Relaxed point defects in Ca2PdZn (P21/m)

Each is one defect in a periodic cell, named by the atoms that it adds and removes. Nearby atoms may have rearranged, and its site needn't be the most stable one. Unless it was free, the lattice is the bulk crystal's, which may come from another functional.

One Ca vacancy (Ca23Pd12Zn12), relaxed in r2SCAN:
47
Lattice="5.8704 -8.6463 0.0206 -8.7086 0 7.8095 -8.9025 0 -7.8714" pbc="T T T"
Ca -7.536 -1.019 -7.245
Pd -4.51 -5.402 -6.087
Zn -5.884 -3.269 -5.717
Zn -3.703 -7.578 -4.827
Ca -8.933 -3.294 -4.579
Ca -3.058 -3.186 -4.581
Ca -5.834 -5.477 -3.472
Ca -11.713 -1.01 -3.489
Ca -5.885 -1.052 -3.415
Zn -3.008 -5.438 -2.357
Zn -8.885 -1.025 -2.403
Zn -8.93 -5.404 -2.214
Zn -3.047 -1.07 -2.209
Pd -4.295 -7.556 -1.957
Pd -4.308 -3.271 -1.83
Pd -10.17 -3.198 -1.819
Pd -10.216 -7.562 -1.716
Pd 1.558 -7.564 -1.705
Ca -7.29 -7.556 -0.617
Ca -1.422 -7.562 -0.564
Ca -1.442 -3.266 -0.564
Ca -13.171 -3.231 -0.594
Ca -7.316 -3.212 -0.638
Ca 4.367 -7.567 -0.322
Ca -4.438 -5.406 0.419
Ca -10.29 -1.041 0.385
Ca 1.449 -5.424 0.546
Ca -4.427 -1.092 0.515
Ca -10.362 -5.448 0.563
Pd -7.445 -5.371 1.638
Pd -13.325 -1.073 1.626
Pd -1.587 -5.427 1.699
Pd -7.439 -1.058 1.678
Pd -1.494 -1.099 1.756
Zn -8.652 -7.543 2.118
Zn -8.734 -3.212 2.115
Zn -2.854 -3.239 2.148
Zn -2.889 -7.568 2.164
Ca -5.877 -7.554 3.294
Ca -5.901 -3.237 3.304
Ca -0.104 -7.568 3.364
Ca -8.727 -5.416 4.425
Ca -2.864 -5.401 4.514
Ca -8.732 -1.067 4.496
Zn -5.885 -5.408 5.625
Zn -5.893 -1.074 5.652
Pd -7.153 -3.24 6.111

One Pd vacancy (Ca24Pd11Zn12), relaxed in r2SCAN:
47
Lattice="5.8704 -8.6463 0.0206 -8.7086 0 7.8095 -8.9025 0 -7.8714" pbc="T T T"
Pd -4.611 -5.396 -6.124
Zn -5.895 -3.222 -5.679
Zn -5.877 -7.556 -5.61
Ca -3.032 -7.561 -4.48
Ca -8.933 -3.236 -4.542
Ca -3.061 -3.25 -4.507
Ca -5.893 -5.323 -3.38
Ca -11.753 -1.137 -3.399
Ca -5.864 -1.079 -3.355
Zn -8.907 -5.387 -2.216
Zn -3.008 -5.386 -2.204
Zn -8.87 -1.106 -2.235
Zn -3.029 -1.096 -2.195
Pd -10.194 -7.556 -1.734
Pd 1.571 -7.573 -1.702
Pd -4.314 -3.271 -1.712
Pd -10.185 -3.211 -1.744
Ca -1.405 -7.573 -0.565
Ca -13.185 -3.237 -0.585
Ca -7.416 -7.558 -0.526
Ca 4.423 -7.563 -0.503
Ca -7.306 -3.242 -0.537
Ca -1.431 -3.249 -0.53
Ca -10.336 -5.396 0.515
Ca 1.428 -5.41 0.549
Ca -16.208 -1.075 0.49
Ca -10.311 -1.136 0.529
Ca -4.441 -1.073 0.537
Ca -4.443 -5.36 0.553
Pd -7.441 -5.414 1.685
Pd -1.582 -5.41 1.692
Pd -13.31 -1.068 1.651
Pd -7.453 -1.086 1.685
Pd -1.576 -1.071 1.731
Zn -8.741 -7.566 2.191
Zn -2.863 -7.572 2.151
Zn -8.729 -3.256 2.181
Zn -2.858 -3.244 2.182
Ca -5.885 -7.573 3.309
Ca -5.898 -3.243 3.33
Ca -0.022 -7.566 3.355
Ca -8.702 -5.416 4.483
Ca -2.834 -5.405 4.482
Ca -8.709 -1.082 4.472
Zn -5.863 -5.406 5.626
Zn -5.873 -1.079 5.641
Pd -7.153 -3.247 6.109

One Zn vacancy (Ca24Pd12Zn11), relaxed in r2SCAN:
47
Lattice="5.8704 -8.6463 0.0206 -8.7086 0 7.8095 -8.9025 0 -7.8714" pbc="T T T"
Pd -4.616 -5.437 -6.114
Zn -5.931 -7.578 -5.652
Zn -5.916 -3.28 -5.64
Ca -3.127 -7.572 -4.464
Ca -3.07 -3.264 -4.513
Ca -8.942 -3.247 -4.505
Ca -5.877 -1.079 -3.396
Ca -5.899 -5.432 -3.311
Ca -11.771 -1.071 -3.331
Zn -8.915 -5.421 -2.188
Zn -3.041 -5.406 -2.202
Zn -8.917 -1.081 -2.22
Zn -3.05 -1.07 -2.228
Pd -10.186 -7.575 -1.699
Pd -4.334 -7.567 -1.69
Pd 1.527 -7.569 -1.745
Pd -10.182 -3.255 -1.722
Pd -4.319 -3.235 -1.74
Ca -13.182 -3.272 -0.555
Ca -1.446 -7.564 -0.546
Ca 4.429 -7.572 -0.503
Ca -7.313 -3.235 -0.548
Ca -1.444 -3.23 -0.538
Ca -7.367 -7.576 -0.403
Ca -10.293 -5.433 0.548
Ca -4.46 -5.378 0.523
Ca 1.401 -5.411 0.537
Ca -16.17 -1.09 0.524
Ca -10.336 -1.095 0.506
Ca -4.458 -1.075 0.513
Pd -13.256 -1.207 1.647
Pd -1.603 -5.392 1.716
Pd -7.375 -5.302 1.668
Pd -7.475 -1.065 1.701
Pd -1.572 -1.071 1.739
Zn -2.894 -7.551 2.182
Zn -8.743 -3.233 2.179
Zn -2.866 -3.223 2.203
Ca -6.022 -7.57 3.233
Ca -5.904 -3.232 3.324
Ca -0.048 -7.565 3.351
Ca -8.713 -5.408 4.441
Ca -2.857 -5.411 4.505
Ca -8.726 -1.064 4.483
Zn -5.889 -5.42 5.615
Zn -5.884 -1.084 5.664
Pd -7.163 -3.251 6.107
